Relaxed surfaces of SrCrReO6 (P312)

Miller indices refer to the conventional cell with roughly a = 5.2 Å, c = 5.2 Å. A slab's termination, or an adsorbate's site, needn't be the most stable one. Unless it was free, the lattice is the bulk crystal's, which may come from another functional.

A (0001) slab (8 Cr, 48 O, 8 Re and 8 Sr atoms), relaxed in HSE06+D4 with the first 38 atoms held:
72
Lattice="8.8997 0 0 0 10.2785 0 0 0 25.993" pbc="T T F"
Sr 4.262 2.634 6.967
Sr 4.262 7.773 6.967
O 1.977 3.821 7.842
O 1.977 8.961 7.842
O 2.64 1.397 7.959
O 8.888 2.022 8.042
O 4.567 4.676 7.983
O 2.64 6.536 7.959
O 8.888 7.161 8.042
O 4.567 9.815 7.983
O 6.07 1.698 8.139
O 7.121 4.316 8.08
O 6.07 6.837 8.139
O 7.121 9.456 8.08
Re 1.447 2.48 9.014
Re 1.447 7.619 9.014
Cr 7.431 2.691 9.122
Cr 2.969 5.02 9.079
Cr 7.431 7.83 9.122
Cr 2.969 10.159 9.079
Re 5.987 0.093 9.169
Re 5.987 5.233 9.169
O 1.615 0.928 10.054
O 0.121 3.26 10.104
O 2.747 3.374 10.109
O 1.615 6.067 10.054
O 0.121 8.4 10.105
O 2.747 8.514 10.109
O 4.46 0.581 10.157
O 7.182 1.058 10.204
O 6.154 3.702 10.233
O 4.46 5.72 10.157
O 7.182 6.198 10.205
O 6.154 8.841 10.233
Sr 4.454 2.575 11.75
Sr 0.008 5.138 11.751
Sr 4.454 7.714 11.75
Sr 0.008 10.277 11.751
O 2.747 1.548 13.299
O 0.056 1.997 13.327
O 1.708 4.018 13.26
O 2.747 6.688 13.299
O 0.056 7.137 13.327
O 1.708 9.157 13.26
O 6.057 1.605 13.437
O 7.161 4.316 13.366
O 4.563 4.45 13.385
O 6.057 6.744 13.437
O 7.162 9.455 13.366
O 4.563 9.59 13.385
Re 1.549 2.5 14.312
Re 1.549 7.639 14.312
Cr 7.411 2.666 14.418
Cr 2.984 5.043 14.365
Cr 7.411 7.806 14.418
Cr 2.984 10.182 14.365
Re 5.892 0.065 14.468
Re 5.892 5.204 14.468
O 1.627 0.912 15.349
O 1.627 6.052 15.349
O 4.466 0.551 15.441
O 2.651 3.412 15.409
O 4.466 5.69 15.441
O 2.651 8.551 15.409
O 7.139 1.101 15.503
O 0.126 3.062 15.484
O 7.139 6.241 15.503
O 0.126 8.201 15.484
O 6.377 3.856 15.62
O 6.377 8.996 15.62
Sr 8.787 5.076 16.545
Sr 8.787 10.215 16.545

A (0001) slab with CO added as an adsorbate (1 C, 8 Cr, 49 O, 8 Re and 8 Sr atoms), relaxed in HSE06+D4 with the first 38 atoms held:
74
Lattice="8.8997 0 0 0 10.2785 0 0 0 25.993" pbc="T T F"
Sr 4.262 2.634 6.967
Sr 4.262 7.773 6.967
O 1.977 3.821 7.842
O 1.977 8.961 7.842
O 2.64 1.397 7.959
O 8.888 2.022 8.042
O 4.567 4.676 7.983
O 2.64 6.536 7.959
O 8.888 7.161 8.042
O 4.567 9.815 7.983
O 6.07 1.698 8.139
O 7.121 4.316 8.08
O 6.07 6.837 8.139
O 7.121 9.456 8.08
Re 1.447 2.48 9.014
Re 1.447 7.619 9.014
Cr 7.431 2.691 9.122
Cr 2.969 5.02 9.079
Cr 7.431 7.83 9.122
Cr 2.969 10.159 9.079
Re 5.987 0.093 9.169
Re 5.987 5.233 9.169
O 1.615 0.928 10.054
O 0.121 3.26 10.104
O 2.747 3.374 10.109
O 1.615 6.067 10.054
O 0.121 8.4 10.105
O 2.747 8.514 10.109
O 4.46 0.581 10.157
O 7.182 1.058 10.204
O 6.154 3.702 10.233
O 4.46 5.72 10.157
O 7.182 6.198 10.205
O 6.154 8.841 10.233
Sr 4.454 2.575 11.75
Sr 0.008 5.138 11.751
Sr 4.454 7.714 11.75
Sr 0.008 10.277 11.751
O 1.71 9.157 13.249
O 2.745 1.557 13.291
O 0.055 2.003 13.324
O 1.705 4.025 13.265
O 2.745 6.687 13.298
O 0.056 7.136 13.322
O 6.061 1.605 13.432
O 7.161 4.312 13.366
O 4.562 4.451 13.388
O 6.06 6.742 13.433
O 7.164 9.453 13.363
O 4.567 9.599 13.371
Re 1.547 2.503 14.31
Re 1.545 7.643 14.306
Cr 2.988 10.186 14.346
Cr 7.41 2.663 14.416
Cr 2.984 5.046 14.369
Cr 7.411 7.806 14.413
Re 5.897 0.064 14.466
Re 5.894 5.204 14.467
O 1.632 0.911 15.336
O 4.463 0.549 15.434
O 2.648 3.414 15.411
O 4.469 5.691 15.442
O 1.629 6.062 15.353
O 2.662 8.557 15.395
O 7.137 1.094 15.501
O 0.125 3.055 15.487
O 7.142 6.241 15.498
O 0.129 8.213 15.473
O 6.379 3.855 15.619
O 6.363 8.983 15.608
Sr 8.785 5.073 16.539
Sr 8.806 10.219 16.567
C 2.572 9.716 17.981
O 3.644 9.573 18.268
